Relaxed structures: amorphous SiO2/HfO2 with an oxide layer of 75% P and 25% B

Each slab has the added oxide between SiO2 below and HfO2 above. Learned potentials melted, quenched and relaxed it. DFT then relaxed only its middle, for up to 12 steps.

A slab (B2Hf24O114P6Si24), relaxed in r2SCAN:
170
Lattice="10.5 0 0 0 10.5 0 0 0 30" pbc="T T F"
O 8.393 4.509 5.231
O 8.244 7.063 5.221
O 7.973 9.884 5.305
O 0.347 5.81 5.442
O 7.394 2.097 5.573
O 5.726 4.216 5.706
O 3.001 4.612 5.735
Si 9.213 5.822 5.757
O 9.852 1.128 5.909
Si 7.237 3.66 6.009
Si 8.248 0.815 6.081
Si 8.273 8.459 6.062
O 0.649 3.451 6.152
Si 1.443 4.853 6.245
O 4.195 2.248 6.342
Si 4.308 3.884 6.429
O 9.821 8.393 6.499
Si 0.405 1.994 6.789
O 1.873 1.411 7.04
O 1.326 9.439 7.309
Si 3.43 1.327 7.429
O 9.158 5.789 7.384
O 7.431 8.527 7.477
O 3.8 10.243 7.534
O 7.784 0.582 7.635
O 7.485 3.846 7.622
O 1.698 5.361 7.776
Si 0.031 8.687 7.901
O 4.382 4.26 8.033
O 3.086 7.684 8.096
O 10.147 2.132 8.184
Si 2.68 9.255 8.157
Si 8.338 4.94 8.48
Si 7.905 9.722 8.516
Si 1.965 6.646 8.715
O 0.535 7.417 8.772
O 9.495 9.501 8.846
O 3.798 1.893 8.901
Si 4.342 3.335 9.349
O 7.552 6.005 9.435
O 9.039 4.037 9.579
O 6.798 9.692 9.62
Si 10 2.775 9.669
O 2.428 9.547 9.767
O 5.75 3.266 10.085
O 0.798 3.491 10.283
O 2.446 6.424 10.29
O 3.262 3.761 10.45
O 9.484 1.685 10.732
O 1.918 1.319 10.809
Si 2.042 2.901 11.082
Si 7.529 6.19 11.06
Si 6.938 9.304 11.169
Si 2.102 10.29 11.164
O 7.082 7.718 11.369
Si 6.131 3.517 11.647
O 6.569 5.069 11.725
O 8.999 5.963 11.72
O 5.57 9.876 11.742
O 8.166 10.212 11.654
Si 2.898 6.732 11.831
O 0.692 9.674 11.836
Si 8.45 1.285 11.896
O 7.23 2.364 11.897
O 4.142 7.743 12.046
O 3.127 10.094 12.388
O 1.684 7.545 12.612
O 2.217 3.074 12.666
O 4.895 3.339 12.686
O 3.26 5.449 12.704
Si 4.462 9.214 12.675
P 0.607 8.575 12.93
O 9.739 7.957 12.953
Si 3.477 3.938 13.213
P 9.329 6.248 13.27
O 8.922 1.344 13.452
O 0.076 5.57 13.63
O 6.858 0.284 13.993
O 8.116 6.381 14.089
B 7.774 1.26 14.209
O 4.996 9.297 14.198
O 0.886 9.273 14.305
O 3.462 3.756 14.812
B 6.114 9.911 14.777
O 7.469 2.303 15.034
P 0.412 8.864 15.832
O 9.377 8.908 15.826
O 6.537 9.68 16.019
O 1.009 7.515 16.073
P 2.959 3.96 16.273
O 7.489 4.434 16.261
P 7.814 2.956 16.391
O 1.691 3.166 16.548
O 2.711 5.447 16.457
O 9.296 2.763 16.689
O 0.93 9.944 16.759
O 4.132 3.487 17.132
Hf 8.035 9.412 17.319
O 6.891 2.261 17.401
O 9.99 5.677 17.399
Hf 8.066 5.844 17.646
Hf 1.396 6.275 17.778
O 7.238 7.619 17.939
Hf 0.277 2.9 18.113
O 8.992 0.497 18.166
Hf 5.416 3.066 18.638
O 4.381 9.005 18.61
O 1.393 1.367 18.736
O 6.637 4.657 18.757
O 1.595 7.982 18.782
O 6.622 10.221 18.843
O 4.481 1.023 18.883
O 9.334 8.623 18.861
Hf 0.609 9.754 18.865
O 1.167 4.494 18.971
O 3.246 6.022 19.175
P 5.121 10.152 19.265
O 9.251 2.937 19.559
O 8.555 5.981 19.654
Hf 8.23 0.871 20.008
O 3.899 3.207 20.008
Hf 7.67 7.878 20.133
O 6.735 2.522 20.224
Hf 3.514 7.822 20.167
Hf 2.732 1.365 20.311
O 10.169 0.215 20.41
Hf 7.937 4.207 20.369
O 2.2 9.915 20.356
Hf 2.508 4.686 20.55
O 5.485 7.23 20.547
O 4.997 10.022 20.779
O 1.564 2.796 21.081
O 7.783 9.691 21.057
O 2.06 6.652 21.236
O 9.689 8.162 21.824
O 7.495 6.915 21.863
O 9.078 4.194 22.06
O 3.924 4.651 22.215
O 6.555 1.269 22.324
O 6.452 4.716 22.333
O 3.991 8.12 22.339
Hf 10.349 10.181 22.289
O 3.941 1.271 22.375
O 9.262 1.373 22.352
Hf 0.5 6.74 22.54
O 1.17 4.743 22.558
Hf 5.431 2.997 22.71
Hf 5.537 6.531 22.74
Hf 0.099 2.942 22.817
O 1.242 1.085 22.882
O 1.263 8.688 23.087
Hf 5.338 10.21 23.053
Hf 8.113 7.952 23.412
O 6.137 8.479 23.542
Hf 8.024 4.644 23.736
O 9.416 6.376 23.748
Hf 7.892 1.331 23.889
Hf 2.718 4.746 23.86
O 8.852 9.852 23.851
Hf 2.817 1.467 24.021
Hf 2.958 8.093 23.997
O 6.785 3.083 24.218
O 6.986 6.318 24.238
O 4.064 3.067 24.251
O 4.143 6.359 24.259
O 1.688 6.502 24.301
O 9.261 3 24.37
O 1.587 3.076 24.422
O 3.519 10.048 24.445
O 6.275 0.388 24.628

A slab (B2Hf24O114P6Si24), relaxed in r2SCAN:
170
Lattice="10.5 0 0 0 10.5 0 0 0 30" pbc="T T F"
O 4.413 2.258 5.262
O 3.94 5.146 5.312
O 2.058 3.404 5.451
O 4.41 7.723 5.566
O 2.868 0.084 5.722
O 1.858 6.798 5.721
O 5.436 10.142 5.653
Si 3.628 3.621 5.796
O 9.622 7.086 5.77
O 7.02 7.79 5.927
Si 4.308 0.776 6.01
O 0.536 1.276 5.959
Si 3.434 6.524 6.048
O 0.703 9.109 6.14
Si 5.616 8.594 6.217
O 10.113 3.799 6.291
Si 0.883 2.815 6.38
O 7.891 5.193 6.4
Si 0.564 7.515 6.398
Si 8.194 6.815 6.521
Si 1.424 10.497 6.459
O 8.135 2.381 7.112
Si 8.693 3.921 7.065
O 3.928 3.719 7.385
O 4.317 1.161 7.602
O 3.536 6.479 7.658
O 5.439 8.671 7.834
O 1.507 2.741 7.896
O 0.491 7.145 7.994
O 1.609 0.13 8.081
O 6.822 0.281 8.13
O 8.406 7.182 8.102
Si 4.563 2.6 8.339
Si 7.302 1.797 8.396
O 6.127 2.892 8.437
O 8.848 4.271 8.625
Si 1.221 1.483 8.883
Si 9.74 7.282 9.04
Si 6.03 9.64 8.984
O 10.153 1.393 9.181
Si 3.249 6.559 9.248
O 2.382 7.832 9.823
O 9.708 8.694 9.789
O 7.879 1.796 9.945
O 4.118 2.711 9.851
O 2.485 5.235 9.852
O 7.033 5.756 9.913
O 6.776 8.487 9.892
Si 8.477 5.082 9.982
O 4.692 6.727 9.956
O 4.943 10.261 10.014
O 9.682 6.154 10.146
O 1.928 1.583 10.334
Si 6.186 7.036 10.419
Si 9.335 1.442 10.564
Si 3.209 2.262 11.086
O 9.443 0.115 11.434
O 8.56 4.327 11.411
Si 2.114 5.023 11.444
Si 2.213 8.022 11.447
Si 9.735 9.039 11.373
O 10.021 2.46 11.627
Si 4.57 10.144 11.611
O 0.536 4.684 11.719
O 0.737 8.613 11.849
O 2.855 3.63 11.896
O 3.399 9.045 11.907
O 3.962 1.124 11.98
O 6.264 7.165 12.031
O 2.373 6.511 12.069
O 8.505 8.453 12.249
P 9.817 3.873 12.261
O 5.941 9.744 12.412
Si 6.929 8.459 12.762
O 9.603 3.925 13.695
O 7.026 8.265 14.353
O 2.987 5.348 14.479
O 1.636 9.426 14.567
O 3.818 8.607 15.029
B 0.432 9.942 15.002
B 2.873 9.689 15.069
O 9.897 9.094 15.152
O 0.329 0.819 15.271
O 3.228 0.292 15.725
Hf 8.396 7.969 15.724
P 3.474 5.178 15.832
O 4.803 4.282 15.919
O 8.757 6.056 15.977
O 4.182 6.551 16.412
P 4.236 8.093 16.435
O 9.692 2.735 16.531
P 0.107 1.533 16.664
O 2.546 4.651 16.915
O 5.594 8.527 16.922
O 6.829 3.619 17.132
O 1.484 1.949 17.223
O 4.766 2.126 17.156
P 5.316 3.538 17.242
Hf 8.701 4.527 17.156
O 3.148 8.662 17.375
O 8.132 8.729 17.501
O 10.036 0.441 17.557
Hf 3.23 0.778 17.64
O 0.024 4.605 18.439
O 4.709 4.252 18.46
O 8.089 5.565 18.676
Hf 6.486 9.214 18.84
O 4.754 10.442 18.823
O 7.788 0.324 18.913
O 2.957 6.304 18.908
Hf 9.549 9.494 18.944
O 1.781 10.305 18.888
Hf 2.636 4.269 18.985
O 0.292 7.977 19.119
Hf 2.224 8.175 19.174
O 3.117 2.144 19.381
O 9.024 2.947 19.648
O 5.946 7.428 19.592
P 10.121 4.002 19.793
O 8.182 8.442 20.031
O 0.935 3.234 20.169
Hf 1.375 1.133 20.405
O 6.202 2.442 20.363
Hf 7.773 6.469 20.352
Hf 4.724 1.15 20.505
Hf 7.844 1.445 20.5
Hf 4.431 6.388 20.517
O 9.991 0.247 20.634
O 9.722 5.054 20.837
O 3.311 8.017 20.76
O 3.159 4.775 20.866
O 6.323 10.377 20.937
O 6.271 5.362 21.023
O 2.934 0.211 21.092
O 1.131 1.141 22.604
O 4.633 1.139 22.602
O 8.133 1.139 22.602
O 1.131 6.392 22.611
O 4.631 6.39 22.606
O 8.136 6.389 22.609
O 1.134 3.866 22.804
O 4.633 3.865 22.802
O 8.136 3.864 22.802
O 1.134 9.114 22.801
O 4.635 9.113 22.799
O 8.138 9.112 22.801
Hf 2.883 4.98 23.094
Hf 6.385 4.978 23.093
Hf 9.884 4.98 23.096
Hf 2.884 10.229 23.087
Hf 6.387 10.227 23.086
Hf 9.885 10.229 23.088
Hf 1.133 2.392 24.19
Hf 4.633 2.39 24.188
Hf 8.134 2.39 24.188
Hf 1.134 7.645 24.194
Hf 4.635 7.643 24.19
Hf 8.136 7.642 24.192
O 2.886 1.097 24.557
O 6.384 1.098 24.555
O 9.881 1.096 24.561
O 2.883 3.538 24.617
O 6.384 3.538 24.615
O 9.884 3.537 24.618
O 2.889 6.349 24.566
O 6.382 6.35 24.561
O 9.882 6.347 24.57
O 2.883 8.791 24.614
O 6.386 8.79 24.613
O 9.886 8.789 24.617

A slab (B2Hf24O114P6Si24), relaxed in r2SCAN:
170
Lattice="10.5 0 0 0 10.5 0 0 0 30" pbc="T T F"
O 0.461 9.756 5.19
O 0.655 1.933 5.295
O 9.621 7.134 5.385
O 3.019 0.403 5.622
O 9.746 4.379 5.689
Si 1.363 0.512 5.799
Si 9.87 8.713 5.883
O 8.379 9.39 5.873
Si 10.28 2.947 6.28
Si 9.252 5.818 6.333
O 5.738 10.232 6.302
O 7.651 5.815 6.738
O 3.642 8.702 6.74
Si 4.124 10.233 6.68
O 8.962 2.128 6.818
O 4.944 6.432 6.816
Si 7.14 9.61 6.93
O 2.16 6.698 7.279
O 0.056 8.493 7.336
O 1.25 0.537 7.415
Si 6.43 6.566 7.531
Si 3.674 7.267 7.451
O 0.745 3.134 7.595
O 6.796 8.162 7.594
O 10.139 5.967 7.689
Si 0.728 7.141 7.931
O 7.773 0.113 8.044
O 4.055 0.388 8.173
Si 8.644 1.46 8.27
Si 0.999 1.764 8.452
O 3.961 7.389 9.046
O 10.052 1.333 9.094
O 7.738 2.544 9.107
O 6.143 5.999 9.052
O 2.231 1.837 9.469
Si 3.448 0.755 9.604
O 0.595 7.403 9.564
O 8.404 7.203 10.088
Si 7.139 6.21 10.341
O 4.673 1.352 10.431
O 2.936 9.958 10.395
Si 7.647 3.205 10.589
O 7.927 4.816 10.641
Si 4.345 6.869 10.559
Si 9.923 7.339 10.707
O 3.887 5.322 10.753
O 6.133 3.291 11.142
O 5.899 6.911 11.184
O 8.598 2.273 11.506
O 3.408 7.731 11.583
Si 5.013 2.296 11.675
O 10.245 6.112 11.69
O 9.776 8.67 11.669
Si 3.415 9.333 11.819
O 3.646 3.065 12.067
O 0.173 3.528 12.138
Si 3.437 4.654 12.146
O 4.97 9.631 12.155
O 7.561 10.146 12.273
Si 9.79 2.265 12.611
Si 0.436 5.026 12.644
O 2.022 5.214 12.553
Si 8.591 8.97 12.735
O 0.287 0.972 12.761
O 5.657 1.495 12.916
O 2.459 9.959 12.95
Si 6.101 10.451 12.978
O 7.756 7.651 13.168
O 4.405 5.082 13.408
Si 1.503 0.491 13.775
O 9.039 2.456 14.018
O 10.498 5.141 14.16
O 9.141 9.513 14.221
O 4.612 7.3 14.444
O 6.169 9.889 14.488
O 2.171 1.636 14.631
Hf 6.486 7.983 14.652
P 4.342 5.83 14.751
O 0.9 9.987 14.989
O 0.028 7.604 15.207
P 10.224 9.026 15.244
B 9.184 1.969 15.287
O 2.849 5.826 15.288
B 10.121 5.247 15.448
O 5.321 5.214 15.685
O 8.035 1.363 15.799
O 8.869 5.119 15.861
O 10.299 2.006 15.992
O 7.064 7.274 16.292
O 0.669 5.285 16.445
O 2.643 3.713 16.538
P 2.189 5.148 16.574
O 9.625 9.527 16.647
Hf 1.67 1.936 16.691
O 6.953 3.257 16.931
Hf 7.186 5.347 16.892
O 6.003 0.889 17.036
P 7.244 1.769 17.068
O 2.97 0.64 17.324
O 2.664 5.885 17.803
P 9.822 9.127 18.176
Hf 4.583 0.133 18.295
O 8.043 1.471 18.344
O 0.214 7.882 18.261
O 5.525 5.146 18.428
O 0.917 2.55 18.495
O 8.112 5.808 18.519
O 4.235 8.762 18.731
O 8.469 8.676 18.753
O 4.842 2.761 18.932
O 10.421 10.312 18.895
P 5.765 3.957 19.393
Hf 9.567 6.601 19.429
O 7.159 3.511 19.703
Hf 3.536 5.668 19.651
O 6.422 10.345 19.792
O 0.115 5.145 20.017
O 3.828 0.498 20.098
Hf 0.577 3.282 20.235
O 2.56 4.067 20.179
Hf 7.521 1.464 20.335
O 4.998 4.499 20.645
Hf 3.678 8.909 20.649
Hf 3.809 2.427 20.741
O 2.788 7.042 20.739
Hf 7.344 8.761 20.672
O 1.776 9.474 20.843
O 9.484 2.083 20.946
Hf 0.25 0.095 20.975
O 8.848 7.364 21.095
O 5.559 7.856 21.111
O 8.725 10.233 21.071
O 1.798 1.809 21.187
O 5.702 1.948 21.269
O 0.309 3.447 22.82
O 3.806 3.449 22.817
O 7.308 3.45 22.818
O 0.312 8.7 22.813
O 3.81 8.699 22.815
O 7.312 8.7 22.814
O 0.309 0.921 23.014
O 3.808 0.922 23.01
O 7.311 0.924 23.012
O 0.306 6.172 23.014
O 3.81 6.172 23.013
O 7.307 6.172 23.012
Hf 2.058 2.036 23.302
Hf 5.56 2.037 23.299
Hf 9.06 2.037 23.303
Hf 2.058 7.286 23.298
Hf 5.559 7.287 23.299
Hf 9.056 7.286 23.3
Hf 0.307 4.7 24.404
Hf 3.808 4.699 24.402
Hf 7.306 4.7 24.402
Hf 0.309 9.947 24.401
Hf 3.808 9.95 24.4
Hf 7.31 9.95 24.4
O 2.059 0.595 24.827
O 5.558 0.596 24.824
O 9.058 0.597 24.829
O 2.059 3.404 24.774
O 5.558 3.403 24.772
O 9.06 3.405 24.775
O 2.058 5.845 24.825
O 5.558 5.846 24.826
O 9.055 5.846 24.828
O 2.058 8.654 24.769
O 5.561 8.656 24.77
O 9.059 8.655 24.771

A slab (B2Hf24O114P6Si24), relaxed in r2SCAN:
170
Lattice="10.5 0 0 0 10.5 0 0 0 30" pbc="T T F"
O 3.448 8.718 5.174
O 0.634 7.739 5.328
O 6.03 9.548 5.303
O 8.596 8.468 5.662
O 4.009 0.845 5.77
O 7.993 0.663 5.935
Si 2.166 7.961 5.899
Si 4.506 9.771 5.885
O 9.42 3.087 6.053
O 9.349 5.873 6.145
O 2.666 6.396 6.126
Si 7.485 9.611 6.076
O 3.148 3.468 6.237
Si 9.773 7.464 6.218
O 10.472 0.589 6.319
Si 9.185 1.55 6.613
Si 3.411 1.947 6.832
Si 2.521 4.906 6.834
Si 9.834 4.478 6.859
O 0.948 4.583 7.008
O 1.863 9.152 7.014
Si 1.078 0.036 7.375
O 2.069 1.305 7.491
O 4.611 9.432 7.483
O 7.209 9.273 7.639
O 10.144 7.732 7.795
O 4.399 2.02 8.13
O 8.902 1.745 8.213
O 3.348 5.159 8.191
O 9.188 4.302 8.347
Si 5.838 8.989 8.437
O 0.243 10.16 8.715
O 5.655 7.423 8.826
Si 10.185 8.679 9.074
Si 9.192 2.954 9.219
O 8.695 8.687 9.684
Si 4.228 2.015 9.808
Si 3.403 5.054 9.826
O 5.64 9.785 9.825
O 0.082 2.776 10.011
O 3.723 3.501 10.215
O 7.083 5.575 10.21
O 0.674 8.031 10.151
O 8.073 3.266 10.318
O 1.912 5.43 10.341
Si 5.99 6.748 10.276
O 5.751 1.762 10.371
O 4.536 6.018 10.552
O 3.335 0.891 10.692
O 9.666 5.432 10.92
Si 6.118 0.304 10.976
Si 8.183 4.741 11.006
Si 8.163 8.81 11.2
O 6.824 7.813 11.288
O 7.633 10.351 11.369
Si 0.734 5.428 11.457
Si 0.274 2.606 11.62
O 1.071 1.274 11.77
Si 0.619 8.27 11.758
Si 2.381 0.411 12.013
O 1.793 9.36 12.037
O 9.522 8.624 12.116
O 0.879 3.994 12.23
O 5.377 0.234 12.445
O 9.393 2.258 12.373
O 0.924 6.779 12.353
O 7.867 4.413 12.578
Si 8.293 3.003 13.244
O 7.078 1.975 13.439
O 2.829 0.761 13.525
Si 5.919 0.936 13.777
O 8.992 3.32 14.71
O 6.918 5.839 14.692
O 2.337 5.812 14.786
O 4.938 1.701 14.891
O 10.279 5.926 14.891
O 0.409 1.846 14.985
O 4.854 4.29 14.969
O 6.183 10.28 14.967
P 1.11 6.565 15.34
Hf 2.278 1.247 15.426
B 9.676 2.17 15.362
O 1.143 8.023 15.385
P 5.921 5.159 15.656
Hf 8.586 5.278 15.787
P 5.22 0.557 15.988
O 2.732 2.984 16.123
O 8.894 1.542 16.248
Hf 3.339 4.839 16.277
O 3.874 10.475 16.271
O 6.892 4.315 16.54
O 5.035 6.088 16.496
O 1.301 5.892 16.895
O 8.177 6.863 16.901
O 1.508 0.458 17.215
O 6.01 1.039 17.18
O 7.65 9.277 17.203
O 9.809 4.509 17.329
B 0.385 5.255 17.722
Hf 7.984 0.722 17.77
P 7.925 7.957 17.933
O 3.645 4.759 18.385
O 9.859 0.128 18.477
P 0.841 0.436 18.551
O 9.243 8.107 18.715
O 6.726 7.665 18.891
O 8.25 2.279 19.098
O 0.609 5.295 19.052
O 1.027 1.815 19.271
O 8.351 5.636 19.502
O 1.292 9.775 19.502
Hf 9.298 4.001 19.646
P 4.046 4.227 19.745
O 7.696 10.311 19.717
O 3.93 2.695 19.824
O 4.382 9.548 19.787
O 5.364 4.77 20.31
Hf 9.445 9.141 20.425
Hf 6.162 9.27 20.578
Hf 6.93 6.22 20.717
O 2.717 7.349 20.653
O 2.892 4.546 20.801
Hf 1.353 6.056 20.791
Hf 2.813 9.334 20.816
Hf 2.094 2.47 20.855
Hf 7.775 1.661 21.057
O 7.949 7.996 21.096
O 8.052 3.668 21.162
O 0.305 3.972 21.175
O 0.084 7.597 21.229
O 9.553 0.584 21.31
O 5.952 0.666 21.326
O 5.413 7.507 21.303
O 2.665 0.742 21.39
O 1.366 2.343 22.872
O 6.615 2.333 22.873
O 1.368 5.831 22.867
O 6.617 5.835 22.87
O 1.368 9.334 22.871
O 6.618 9.329 22.872
O 4.09 2.333 23.066
O 9.338 2.337 23.063
O 4.092 5.832 23.063
O 9.341 5.835 23.06
O 4.092 9.332 23.063
O 9.344 9.338 23.066
Hf 5.207 0.582 23.357
Hf 10.456 0.588 23.356
Hf 5.207 4.084 23.355
Hf 10.459 4.086 23.353
Hf 5.21 7.582 23.356
Hf 10.459 7.584 23.351
Hf 2.622 2.334 24.454
Hf 7.872 2.335 24.456
Hf 2.623 5.832 24.451
Hf 7.875 5.833 24.453
Hf 2.623 9.331 24.453
Hf 7.873 9.332 24.455
O 1.329 0.59 24.825
O 6.579 0.583 24.826
O 1.331 4.09 24.829
O 6.582 4.087 24.826
O 1.331 7.583 24.823
O 6.582 7.584 24.829
O 3.769 0.581 24.879
O 9.02 0.586 24.881
O 3.772 4.083 24.88
O 9.023 4.085 24.879
O 3.772 7.582 24.88
O 9.024 7.583 24.876

A slab (B2Hf24O114P6Si24), relaxed in r2SCAN:
170
Lattice="10.5 0 0 0 10.5 0 0 0 30" pbc="T T F"
O 6.463 9.793 5.33
O 0.962 0.732 5.383
O 8.982 10.395 5.391
O 3.79 0.089 5.611
O 9.45 2.54 5.631
O 8.366 7.775 5.568
O 7.145 3.904 5.711
O 9.337 5.275 5.941
Si 7.912 9.303 5.909
Si 9.97 1.032 5.991
O 4.889 5.607 6.014
O 4.597 8.189 6.058
Si 2.286 0.317 6.247
Si 5.062 9.721 6.168
O 4.737 3.018 6.254
Si 8.681 3.822 6.278
Si 5.747 4.28 6.445
Si 9.066 6.73 6.622
Si 4.341 6.861 6.919
O 0.046 7.358 6.953
O 1.889 9.407 6.959
O 2.49 1.681 7.121
O 2.732 6.909 7.264
Si 3.699 2.698 7.443
Si 1.471 7.931 7.516
O 7.829 9.237 7.542
O 9.979 0.842 7.607
O 5.452 10.163 7.707
O 8.748 3.639 7.898
O 8.011 6.479 7.882
O 3.157 4.156 7.984
O 6.177 4.528 7.996
O 5.326 6.929 8.228
O 0.675 4.201 8.622
Si 6.609 5.971 8.603
Si 6.807 9.943 8.597
O 4.516 2.015 8.662
O 7.692 0.733 9.068
Si 9.333 0.776 9.096
O 1.223 8.103 9.081
Si 9.736 3.676 9.168
Si 2.148 4.232 9.241
O 9.764 2.178 9.809
O 6.445 9.094 9.883
O 9.889 9.944 9.855
O 2.46 2.875 10.086
Si 3.942 2.216 10.219
O 2.376 5.487 10.242
O 6.825 5.965 10.169
O 9.312 4.773 10.255
Si 0.284 8.65 10.266
O 9.892 7.388 10.78
O 4.105 8.486 10.946
O 4.877 3.201 11.134
O 3.717 0.938 11.19
Si 5.671 8.856 11.264
Si 9.669 5.885 11.38
O 1.383 9.103 11.356
Si 6.856 6.233 11.768
Si 2.107 5.598 11.857
Si 2.776 8.524 11.922
O 0.528 5.363 12.121
O 6.507 7.762 12.055
O 5.681 10.175 12.222
O 5.65 5.362 12.341
O 8.344 5.903 12.315
Si 4.643 4.162 12.422
O 2.554 7.023 12.427
Si 4.218 0.245 12.574
O 3.067 4.503 12.585
O 3.197 9.602 13.056
O 4.298 1.178 13.901
O 5.086 3.478 13.86
O 10.448 2.612 14.668
O 5.942 6.778 14.728
O 0.044 7.306 14.697
P 4.642 2.359 14.801
O 9.851 4.86 14.852
B 0.245 3.89 15.139
O 10.015 0.213 15.287
O 3.254 2.723 15.426
P 9.805 6.352 15.518
O 8.273 6.677 15.63
P 9.769 1.669 15.742
O 8.29 1.983 15.843
O 5.641 2.073 15.844
O 1.382 4.128 15.915
P 6.716 6.91 15.958
B 0.124 9.784 16.187
O 1.536 9.901 16.155
O 3.799 8.8 16.364
P 2.709 3.679 16.599
O 6.594 8.275 16.711
O 3.607 4.875 16.779
O 10.294 5.994 16.918
O 0.032 1.979 17.005
O 9.943 9.026 17.004
O 6.4 5.863 17.069
P 2.561 9.236 17.111
Hf 6.97 2.001 17.5
O 2.643 2.892 17.875
O 1.863 8.139 17.93
Hf 5.231 9.05 17.957
O 5.984 0.371 18.061
O 3.176 10.218 18.173
O 8.419 0.79 18.402
O 5.888 3.504 18.367
Hf 4.973 5.321 18.378
O 8.505 3.468 18.49
O 4.345 7.239 18.625
O 8.756 7.105 18.652
Hf 9.881 5.295 18.775
O 0.512 0.012 18.913
Hf 10.352 8.514 18.954
Hf 10.157 1.87 19.056
O 0.612 3.792 19.186
O 0.748 6.547 19.478
O 6.421 8.827 19.67
Hf 2.644 7.288 19.95
Hf 7.408 0.192 20.032
O 6.287 5.532 19.973
Hf 2.239 0.043 20.116
Hf 2.425 3.298 20.068
Hf 7.286 3.651 20.117
O 3.415 5.199 20.095
Hf 7.509 7.193 20.126
O 6.432 1.864 20.224
O 1.261 8.766 20.448
O 1.148 1.779 20.474
O 3.623 1.784 20.488
O 8.805 5.286 20.537
O 3.715 8.95 20.546
O 8.901 8.924 20.479
O 8.904 1.857 20.62
O 2.511 0.099 22.177
O 7.764 0.104 22.163
O 2.512 3.588 22.184
O 7.764 3.6 22.163
O 2.514 7.086 22.176
O 7.766 7.098 22.16
O 5.035 0.1 22.36
O 10.289 0.1 22.372
O 5.037 3.598 22.366
O 10.29 3.599 22.375
O 5.038 7.097 22.357
O 10.292 7.101 22.367
Hf 3.917 1.848 22.663
Hf 9.174 1.851 22.655
Hf 3.919 5.346 22.662
Hf 9.175 5.351 22.651
Hf 3.921 8.847 22.654
Hf 9.176 8.85 22.652
Hf 6.505 0.101 23.745
Hf 6.509 3.601 23.748
Hf 6.508 7.1 23.743
Hf 1.257 0.096 23.764
Hf 1.255 3.595 23.768
Hf 1.257 7.096 23.761
O 2.548 1.841 24.141
O 7.795 1.854 24.12
O 2.547 5.345 24.136
O 7.796 5.354 24.115
O 2.548 8.842 24.125
O 7.796 8.851 24.113
O 0.105 1.848 24.192
O 5.356 1.85 24.182
O 0.104 5.351 24.188
O 5.357 5.354 24.182
O 0.106 8.848 24.189
O 5.357 8.85 24.175
